Relaxed structures: Cu(111) on ZrO2(001) (baddeleyite structure)

The metal film is strained to fit the substrate, and the learned potential PET-MAD placed it. DFT then relaxed the substrate's upper half and the film's two nearest planes, with the rest of the film rigid.

The substrate's slab alone (48 O and 24 Zr atoms), relaxed in r2SCAN+rVV10:
72
Lattice="5.1307 5.2324 0 -10.2613 5.2324 0 0 0 29.0077" pbc="T T F"
O -8.759 6.755 5.5
O -3.629 6.755 5.5
O 1.502 6.755 5.5
O -6.431 4.196 5.853
O -1.3 4.196 5.853
O 3.831 4.196 5.853
Zr -9.981 5.473 6.418
Zr -4.851 5.473 6.418
Zr 0.28 5.473 6.418
Zr -2.474 2.785 6.655
Zr 2.656 2.785 6.655
Zr -2.475 8.018 6.655
O -0.965 1.551 7.164
O -6.096 6.784 7.164
O -0.965 6.784 7.164
O -4.058 3.913 7.59
O 1.073 3.913 7.59
O -4.058 9.145 7.59
O -8.831 6.456 8.071
O -3.7 6.456 8.071
O 1.43 6.456 8.071
O -6.849 3.55 8.598
O -1.718 3.55 8.598
O 3.413 3.55 8.598
Zr -0.045 2.394 9.004
Zr -5.176 7.626 9.004
Zr -0.045 7.626 9.004
Zr -8.047 4.996 9.369
Zr -2.917 4.996 9.369
Zr 2.214 4.996 9.369
O -1.259 0.945 9.763
O -6.39 6.177 9.763
O -1.259 6.177 9.763
O -4.507 3.881 10.402
O 0.624 3.881 10.402
O -4.507 9.114 10.402
O 1.077 1.329 10.714
O -4.054 6.562 10.714
O 1.077 6.562 10.714
O -7.26 4.274 11.239
O -2.129 4.274 11.239
O 3.002 4.274 11.239
Zr -5.622 5.469 11.675
Zr -0.491 5.469 11.675
Zr 4.639 5.469 11.675
Zr -3.353 2.849 12.033
Zr 1.778 2.849 12.033
Zr -3.353 8.081 12.033
O -1.694 1.673 12.448
O -6.825 6.905 12.448
O -1.694 6.905 12.448
O -4.825 4.016 12.957
O 0.306 4.016 12.957
O -4.825 9.249 12.957
O 0.647 1.33 13.477
O -4.484 6.562 13.477
O 0.647 6.562 13.477
O -2.425 3.705 13.861
O 2.706 3.705 13.861
O -2.425 8.937 13.861
Zr -0.931 2.454 14.391
Zr -6.062 7.686 14.391
Zr -0.931 7.686 14.391
Zr -8.808 5.004 14.624
Zr -3.678 5.004 14.624
Zr 1.453 5.004 14.624
O -7.24 6.287 15.202
O -2.109 6.287 15.202
O 3.021 6.286 15.202
O -4.904 3.724 15.535
O 0.226 3.724 15.535
O -4.904 8.956 15.535

The strained film alone (60 Cu atoms), relaxed in r2SCAN+rVV10:
60
Lattice="5.1307 5.2324 0 -10.2613 5.2324 0 0 0 29.0077" pbc="T T F"
Cu -0.107 1.93 17.762
Cu -2.501 2.627 17.762
Cu -4.896 3.325 17.762
Cu 1.603 3.674 17.762
Cu -7.29 4.023 17.762
Cu -0.791 4.371 17.762
Cu -3.185 5.069 17.762
Cu 3.313 5.418 17.762
Cu -5.58 5.767 17.762
Cu 0.919 6.115 17.762
Cu -7.974 6.464 17.762
Cu -1.475 6.813 17.762
Cu -3.87 7.511 17.762
Cu -6.264 8.209 17.762
Cu -4.554 9.953 17.762
Cu 0.879 0.895 19.822
Cu -1.516 1.593 19.822
Cu -3.91 2.291 19.822
Cu 2.589 2.639 19.822
Cu 0.195 3.337 19.822
Cu -2.2 4.035 19.822
Cu 4.299 4.384 19.822
Cu -4.594 4.732 19.822
Cu 1.905 5.081 19.822
Cu -6.988 5.43 19.822
Cu -0.49 5.779 19.822
Cu -2.884 6.476 19.822
Cu -5.278 7.174 19.822
Cu -1.174 8.221 19.822
Cu -3.568 8.918 19.822
Cu -0.526 0.559 21.891
Cu 1.184 2.303 21.891
Cu -1.211 3 21.891
Cu -3.605 3.698 21.891
Cu 2.894 4.047 21.891
Cu -5.999 4.396 21.891
Cu 0.5 4.744 21.891
Cu -8.393 5.093 21.891
Cu -1.895 5.442 21.891
Cu -4.289 6.14 21.891
Cu 2.21 6.489 21.891
Cu -6.683 6.837 21.891
Cu -0.184 7.186 21.891
Cu -2.579 7.884 21.891
Cu -4.973 8.582 21.891
Cu -0.184 1.954 23.947
Cu -2.579 2.652 23.947
Cu -4.973 3.349 23.947
Cu 1.526 3.698 23.947
Cu -7.367 4.047 23.947
Cu -0.868 4.396 23.947
Cu -3.263 5.093 23.947
Cu 3.236 5.442 23.947
Cu -5.657 5.791 23.947
Cu 0.842 6.14 23.947
Cu -8.051 6.489 23.947
Cu -1.553 6.837 23.947
Cu -3.947 7.535 23.947
Cu -6.341 8.233 23.947
Cu -4.631 9.977 23.947
